Relaxed structures from a DFT study of these cases:
- Zr vacancy in Zr4Al3 (P6/mmm)
- Al on Zr's site in Zr4Al3 (P6/mmm)
- Al on Zr's site paired with interstitial Zr in Zr4Al3 (P6/mmm)
- Zr on Al's site in Zr4Al3 (P6/mmm)
- Zr on Al's site paired with interstitial Al in Zr4Al3 (P6/mmm)
- Al vacancy in Zr4Al3 (P6/mmm)

They can include metastable forms and reference structures, such as a clean host or a free molecule. Learned potentials proposed many of the starting structures, and made any amorphous part.

A periodic cell (Al49Zr63), relaxed in r2SCAN:
112
Lattice="5.443 -9.4276 0 -5.443 -9.4276 0 0 0 -21.5278" pbc="T T T"
Zr 0 -9.427 -20.126
Zr -2.721 -4.714 -20.126
Zr 2.721 -4.714 -20.126
Zr 0 0 -20.122
Zr 0 -15.709 -18.835
Zr 0 -12.57 -18.832
Zr -2.718 -11 -18.835
Zr 2.719 -11 -18.835
Zr -2.73 -7.861 -18.847
Zr 2.73 -7.861 -18.848
Zr 0 -6.285 -18.816
Zr 0 -3.132 -18.848
Zr 0 -9.426 -17.541
Zr -2.72 -4.714 -17.542
Zr 2.721 -4.714 -17.541
Zr 0 0 -17.535
Al -1.371 -7.077 -16.191
Al 1.372 -7.077 -16.191
Al 0 -4.701 -16.191
Al 0 -14.142 -16.133
Al -1.361 -11.784 -16.133
Al 1.362 -11.784 -16.133
Al -2.718 -9.425 -16.139
Al 2.719 -9.426 -16.139
Al -4.079 -7.068 -16.138
Al 4.08 -7.069 -16.139
Al -1.361 -2.36 -16.139
Al 1.361 -2.36 -16.138
Zr 0 -9.391 -14.741
Zr -2.689 -4.731 -14.741
Zr 2.691 -4.732 -14.741
Zr 0.001 0 -14.732
Zr 0 -15.72 -13.455
Zr 0 -12.57 -13.455
Zr -2.727 -10.994 -13.455
Zr 2.729 -10.996 -13.456
Zr -2.707 -7.848 -13.455
Zr 2.708 -7.848 -13.455
Al 0 -6.285 -13.458
Zr 0.001 -3.158 -13.455
Zr 0 -9.392 -12.17
Zr -2.689 -4.731 -12.169
Zr 2.691 -4.732 -12.169
Zr 0.001 0 -12.178
Al 0.001 -14.142 -10.777
Al -1.361 -11.784 -10.777
Al 1.362 -11.784 -10.777
Al -2.718 -9.426 -10.771
Al 2.719 -9.426 -10.772
Al -4.079 -7.069 -10.771
Al 4.08 -7.069 -10.771
Al -1.36 -2.36 -10.771
Al 1.362 -2.36 -10.772
Al -1.371 -7.077 -10.719
Al 1.372 -7.077 -10.719
Al 0.001 -4.702 -10.719
Zr 0 -9.426 -9.368
Zr -2.72 -4.714 -9.369
Zr 2.721 -4.715 -9.369
Zr 0 0 -9.376
Zr 0.001 -15.709 -8.075
Zr 0 -12.57 -8.078
Zr -2.718 -11 -8.075
Zr 2.719 -11.001 -8.075
Zr -2.73 -7.861 -8.063
Zr 2.731 -7.862 -8.063
Zr 0 -6.285 -8.094
Zr 0.001 -3.132 -8.063
Zr 0 -9.427 -6.784
Zr -2.721 -4.714 -6.784
Zr 2.721 -4.714 -6.784
Zr 0 0 -6.787
Al 0 -14.141 -5.383
Al -1.36 -11.784 -5.383
Al 1.361 -11.784 -5.383
Al -2.721 -9.428 -5.381
Al 2.722 -9.428 -5.381
Al -4.082 -7.07 -5.381
Al -1.36 -7.07 -5.383
Al 1.361 -7.07 -5.383
Al 4.083 -7.07 -5.381
Al 0 -4.714 -5.383
Al -1.361 -2.357 -5.381
Al 1.361 -2.357 -5.381
Zr 0 -9.427 -3.981
Zr -2.721 -4.714 -3.981
Zr 2.721 -4.714 -3.981
Zr 0 0 -3.979
Zr 0 -15.712 -2.691
Zr 0 -12.57 -2.691
Zr -2.721 -10.999 -2.691
Zr 2.721 -10.999 -2.691
Zr -2.722 -7.856 -2.691
Zr 2.722 -7.856 -2.691
Zr 0 -6.285 -2.691
Zr 0 -3.142 -2.691
Zr 0 -9.427 -1.401
Zr -2.721 -4.714 -1.401
Zr 2.721 -4.714 -1.401
Zr 0 0 -1.402
Al 0 -14.141 0.001
Al -1.36 -11.784 0.001
Al 1.361 -11.784 0.001
Al -2.721 -9.428 -0.001
Al 2.722 -9.428 -0.001
Al -4.082 -7.07 -0.001
Al -1.36 -7.07 0.001
Al 1.361 -7.07 0.001
Al 4.083 -7.07 -0.001
Al 0 -4.714 0.001
Al -1.361 -2.357 -0.001
Al 1.361 -2.356 -0.001

A periodic cell (Al49Zr63), relaxed in r2SCAN:
112
Lattice="5.443 -9.4276 0 -5.443 -9.4276 0 0 0 -21.5278" pbc="T T T"
Al 0 -14.141 -21.523
Al -1.358 -11.78 -21.521
Al 1.359 -11.78 -21.521
Al -2.716 -9.428 -21.521
Al 2.717 -9.428 -21.521
Al -4.082 -7.071 -21.523
Al -1.358 -7.075 -21.521
Al 1.359 -7.075 -21.521
Al 4.083 -7.071 -21.523
Al 0 -4.714 -21.523
Al -1.36 -2.357 -21.523
Al 1.361 -2.357 -21.523
Zr 0 -9.428 -20.106
Zr -2.721 -4.714 -20.129
Zr 2.722 -4.714 -20.129
Zr 0 0 -20.129
Zr 0 -15.712 -18.834
Zr 0 -12.562 -18.822
Zr -2.715 -10.995 -18.822
Zr 2.715 -10.995 -18.822
Zr -2.715 -7.86 -18.822
Zr 2.715 -7.86 -18.822
Zr 0 -6.293 -18.822
Zr 0 -3.143 -18.834
Zr -2.721 -4.714 -17.56
Zr 2.722 -4.714 -17.56
Zr 0 0 -17.56
Zr 0 -9.427 -17.493
Al -1.36 -11.784 -16.169
Al 1.361 -11.784 -16.169
Al -2.721 -9.428 -16.169
Al 2.721 -9.428 -16.169
Al -1.36 -7.071 -16.169
Al 1.361 -7.071 -16.169
Al 0 -14.135 -16.145
Al -4.076 -11.781 -16.145
Al 4.077 -11.781 -16.145
Al -4.076 -7.074 -16.145
Al 4.077 -7.074 -16.145
Al 0 -4.72 -16.145
Zr -2.721 -4.714 -14.763
Zr 2.722 -4.714 -14.763
Zr 0.001 0 -14.763
Al 0 -9.427 -14.684
Zr 0.001 -15.712 -13.469
Zr 0.001 -12.54 -13.47
Zr -2.695 -10.984 -13.47
Zr 2.696 -10.983 -13.471
Zr -2.695 -7.871 -13.47
Zr 2.696 -7.871 -13.471
Zr 0 -6.315 -13.47
Zr 0.001 -3.142 -13.469
Zr -2.721 -4.714 -12.185
Zr 2.722 -4.714 -12.185
Zr 0.001 0 -12.185
Zr 0.001 -9.427 -12.056
Al 0.001 -14.141 -10.778
Al -4.081 -11.784 -10.778
Al -1.36 -11.783 -10.761
Al 1.361 -11.783 -10.761
Al -2.72 -9.427 -10.761
Al 2.721 -9.427 -10.761
Al -4.081 -7.071 -10.778
Al -1.36 -7.071 -10.761
Al 1.361 -7.071 -10.761
Al 4.082 -7.071 -10.778
Al 0.001 -4.714 -10.778
Al -1.361 -2.357 -10.778
Zr -2.721 -4.714 -9.374
Zr 2.722 -4.714 -9.374
Zr 0.001 0 -9.374
Zr 0.001 -9.427 -9.315
Zr 0.001 -15.712 -8.076
Zr 0.001 -12.577 -8.071
Zr -2.727 -11.002 -8.071
Zr 2.728 -11.002 -8.071
Zr -2.727 -7.852 -8.071
Zr 2.729 -7.852 -8.071
Zr 0.001 -6.277 -8.071
Zr 0.001 -3.142 -8.076
Zr 0 -9.427 -6.774
Zr -2.721 -4.714 -6.785
Zr 2.722 -4.714 -6.785
Zr 0.001 0 -6.785
Al -1.359 -16.498 -5.38
Al 0 -14.142 -5.38
Al -1.362 -11.788 -5.38
Al 1.363 -11.788 -5.38
Al -2.725 -9.427 -5.38
Al 2.726 -9.427 -5.38
Al -4.083 -7.07 -5.38
Al -1.362 -7.067 -5.38
Al 1.363 -7.067 -5.38
Al 0 -4.713 -5.38
Al -1.359 -2.357 -5.38
Al 1.36 -2.357 -5.38
Zr 0 -9.428 -3.99
Zr -2.721 -4.714 -3.976
Zr 2.722 -4.714 -3.976
Zr 0.001 0 -3.976
Zr 0 -15.713 -2.687
Zr 0 -12.569 -2.687
Zr -2.72 -10.998 -2.687
Zr 2.721 -10.998 -2.687
Zr -2.72 -7.857 -2.687
Zr 2.721 -7.857 -2.687
Zr 0 -6.286 -2.686
Zr 0 -3.142 -2.687
Zr 0 -9.428 -1.399
Zr -2.721 -4.714 -1.397
Zr 2.722 -4.714 -1.397
Zr 0 0 -1.397

A periodic cell (Al47Zr65), relaxed in r2SCAN:
112
Lattice="5.443 -9.4276 0 -5.443 -9.4276 0 0 0 -21.5278" pbc="T T T"
Zr 2.719 -14.136 -20.141
Zr -5.434 -9.423 -20.132
Zr 0.003 -9.433 -20.141
Zr 2.713 -4.719 -20.132
Zr -0.014 -15.71 -18.851
Zr -2.727 -11.013 -18.851
Zr -2.736 -7.865 -18.865
Zr 2.736 -7.859 -18.851
Zr 0.015 -6.277 -18.865
Zr 0.005 -3.129 -18.851
Zr 0.001 -12.57 -18.846
Zr 2.721 -10.999 -18.846
Zr -2.71 -14.135 -17.556
Zr 2.692 -14.091 -17.557
Zr 0.029 -9.478 -17.557
Zr 5.431 -9.435 -17.556
Al 1.311 -16.498 -16.146
Al -0.018 -14.132 -16.146
Al -1.361 -11.805 -16.146
Al 1.361 -11.784 -16.146
Al 4.083 -11.764 -16.146
Al -2.746 -9.471 -16.146
Al 2.739 -9.437 -16.146
Zr -1.361 -7.071 -16.145
Al 1.411 -7.071 -16.146
Al 4.082 -7.071 -16.146
Al 0.025 -4.67 -16.146
Al 1.361 -2.357 -16.146
Zr -2.71 -14.135 -14.736
Zr 2.693 -14.091 -14.736
Zr 0.029 -9.478 -14.736
Zr 5.432 -9.434 -14.736
Zr -0.014 -15.71 -13.441
Zr 0.001 -12.57 -13.446
Zr -2.726 -11.012 -13.441
Zr 2.721 -10.999 -13.446
Zr -2.736 -7.865 -13.427
Zr 2.736 -7.859 -13.441
Zr 0.015 -6.276 -13.427
Zr 0.006 -3.129 -13.441
Zr 2.719 -14.136 -12.151
Zr -5.434 -9.422 -12.16
Zr 0.004 -9.433 -12.151
Zr 2.713 -4.719 -12.16
Al 1.36 -16.496 -10.755
Al -0.001 -14.14 -10.758
Al -1.36 -11.786 -10.758
Al 1.361 -11.784 -10.757
Al -2.72 -9.43 -10.755
Al 2.724 -9.428 -10.758
Al -1.36 -7.071 -10.753
Al 1.363 -7.072 -10.755
Al 4.083 -7.071 -10.757
Al 0 -4.711 -10.755
Al -1.36 -2.355 -10.758
Al 1.361 -2.357 -10.757
Zr -2.72 -14.14 -9.355
Zr 0 -9.427 -9.357
Zr -2.721 -4.714 -9.357
Zr -0.001 -0.001 -9.355
Zr 0 -15.713 -8.07
Zr 0.001 -12.57 -8.07
Zr -2.722 -10.999 -8.07
Zr 2.722 -10.999 -8.07
Zr -2.722 -7.857 -8.07
Zr 2.723 -7.855 -8.07
Zr 0.001 -6.285 -8.07
Zr 0.002 -3.143 -8.07
Zr -5.442 -9.427 -6.781
Zr 0.001 -9.428 -6.783
Zr -2.721 -4.713 -6.783
Zr 2.721 -4.714 -6.781
Al 0 -14.142 -5.382
Al -1.361 -11.785 -5.382
Al 1.361 -11.784 -5.382
Al -2.721 -9.428 -5.382
Al 2.723 -9.427 -5.382
Al -4.082 -7.071 -5.382
Al -1.36 -7.071 -5.382
Al 1.361 -7.071 -5.382
Al 4.083 -7.071 -5.382
Al 0.001 -4.714 -5.382
Al -1.36 -2.357 -5.382
Al 1.361 -2.357 -5.382
Zr -5.442 -9.427 -3.983
Zr 0.001 -9.428 -3.982
Zr -2.721 -4.713 -3.982
Zr 2.721 -4.714 -3.983
Zr 0 -15.714 -2.694
Zr 0.001 -12.57 -2.695
Zr -2.722 -10.999 -2.694
Zr 2.722 -10.999 -2.695
Zr -2.722 -7.857 -2.695
Zr 2.723 -7.855 -2.694
Zr 0.001 -6.285 -2.695
Zr 0.002 -3.143 -2.694
Zr -2.72 -14.141 -1.409
Zr 0 -9.428 -1.407
Zr -2.721 -4.714 -1.407
Zr -0.001 -0.001 -1.409
Al 1.36 -16.497 -0.009
Al -0.001 -14.141 -0.006
Al -1.36 -11.787 -0.006
Al 1.361 -11.785 -0.007
Al -2.72 -9.43 -0.009
Al 2.724 -9.429 -0.006
Al -1.36 -7.071 -0.011
Al 1.363 -7.073 -0.009
Al 4.083 -7.071 -0.007
Al 0 -4.712 -0.009
Al -1.36 -2.355 -0.006
Al 1.361 -2.357 -0.007

A periodic cell (Al49Zr64), relaxed in r2SCAN:
113
Lattice="5.443 -9.4276 0 -5.443 -9.4276 0 0 0 -21.5278" pbc="T T T"
Zr 2.711 -14.152 -20.177
Zr -0.015 -9.431 -20.177
Zr 5.425 -9.438 -20.136
Zr 2.707 -4.722 -20.096
Zr -0.024 -15.75 -18.89
Zr -0.009 -12.575 -18.904
Zr -2.766 -11.001 -18.89
Zr -2.741 -7.867 -18.884
Zr 2.717 -7.858 -18.853
Zr -0.019 -6.296 -18.874
Zr -0.003 -3.145 -18.853
Zr 2.712 -11.004 -18.85
Zr -0.016 -9.422 -17.618
Zr 5.424 -9.438 -17.56
Zr -2.725 -4.73 -17.618
Zr 2.685 -4.734 -17.379
Al 0.185 -14.206 -16.452
Al -1.325 -11.591 -16.452
Al 1.257 -7.22 -16.315
Al -0.182 -4.728 -16.315
Al -2.766 -9.417 -16.172
Al -4.096 -7.113 -16.172
Al -1.422 -7.106 -16.165
Al 1.34 -11.796 -16.122
Al 4.062 -11.793 -16.138
Al 2.703 -9.44 -16.138
Al 4.054 -7.023 -16.101
Al 1.387 -2.405 -16.101
Zr 5.408 -9.447 -14.753
Zr 2.655 -14.173 -14.733
Zr -1.678 -13.538 -14.665
Zr -0.061 -9.47 -14.733
Al 1.63 -5.344 -14.695
Zr 2.69 -7.832 -13.455
Zr 0.005 -3.182 -13.455
Zr 0.035 -15.751 -13.395
Zr 2.729 -10.994 -13.432
Zr -2.737 -10.949 -13.395
Zr -2.785 -7.893 -13.425
Zr -0.26 -6.435 -13.311
Zr 0.174 -12.469 -13.241
Zr 5.42 -9.441 -12.159
Zr 2.716 -4.716 -12.163
Zr 2.708 -14.147 -12.114
Zr -0.011 -9.436 -12.114
Al 1.334 -16.512 -10.714
Al -0.012 -14.151 -10.693
Al -1.375 -11.79 -10.693
Al 1.37 -11.779 -10.665
Al -2.747 -9.443 -10.714
Al 2.71 -9.426 -10.745
Al -1.404 -7.095 -10.672
Al 1.337 -7.075 -10.743
Al 4.058 -7.075 -10.749
Al -0.016 -4.732 -10.743
Al -1.365 -2.367 -10.745
Al 1.345 -2.375 -10.749
Zr 2.677 -4.739 -9.356
Zr 2.702 -14.148 -9.316
Zr -0.016 -9.441 -9.316
Zr 5.421 -9.44 -9.343
Zr 2.706 -7.863 -8.056
Zr -0.013 -3.152 -8.056
Zr -0.021 -15.724 -8.042
Zr -0.014 -12.578 -8.029
Zr -2.742 -11.011 -8.042
Zr 2.71 -11.005 -8.042
Zr -2.743 -7.868 -8.044
Zr -0.013 -6.292 -8.039
Zr 2.708 -14.15 -6.758
Zr -0.015 -9.434 -6.758
Zr 5.426 -9.437 -6.77
Zr 2.71 -4.72 -6.769
Al 1.344 -16.508 -5.369
Al -0.016 -14.151 -5.366
Al -1.377 -11.793 -5.366
Al 1.347 -11.792 -5.368
Al 4.069 -11.792 -5.37
Al -2.739 -9.437 -5.37
Al 2.708 -9.435 -5.37
Al -1.376 -7.079 -5.368
Al 1.347 -7.078 -5.37
Al 4.066 -7.08 -5.372
Al -0.013 -4.721 -5.37
Al 1.345 -2.366 -5.372
Zr 2.707 -14.149 -3.975
Zr -0.015 -9.436 -3.975
Zr 5.428 -9.436 -3.975
Zr 2.707 -4.722 -3.97
Zr -0.017 -15.722 -2.692
Zr -0.017 -12.58 -2.694
Zr -2.739 -11.008 -2.692
Zr 2.707 -11.007 -2.69
Zr -2.74 -7.867 -2.695
Zr 2.707 -7.864 -2.69
Zr -0.014 -6.293 -2.691
Zr -0.014 -3.15 -2.69
Zr 2.706 -14.15 -1.416
Zr -0.015 -9.437 -1.416
Zr 5.425 -9.438 -1.408
Zr 2.702 -4.725 -1.406
Al 1.343 -16.51 -0.022
Al -0.023 -14.152 -0.02
Al -1.381 -11.798 -0.02
Al 1.348 -11.792 -0.017
Al 4.068 -11.791 -0.011
Al -2.741 -9.436 -0.022
Al 2.709 -9.436 -0.011
Al -1.376 -7.079 -0.021
Al 1.351 -7.072 -0.01
Al 4.062 -7.077 -0.014
Al -0.007 -4.721 -0.01
Al 1.345 -2.371 -0.014
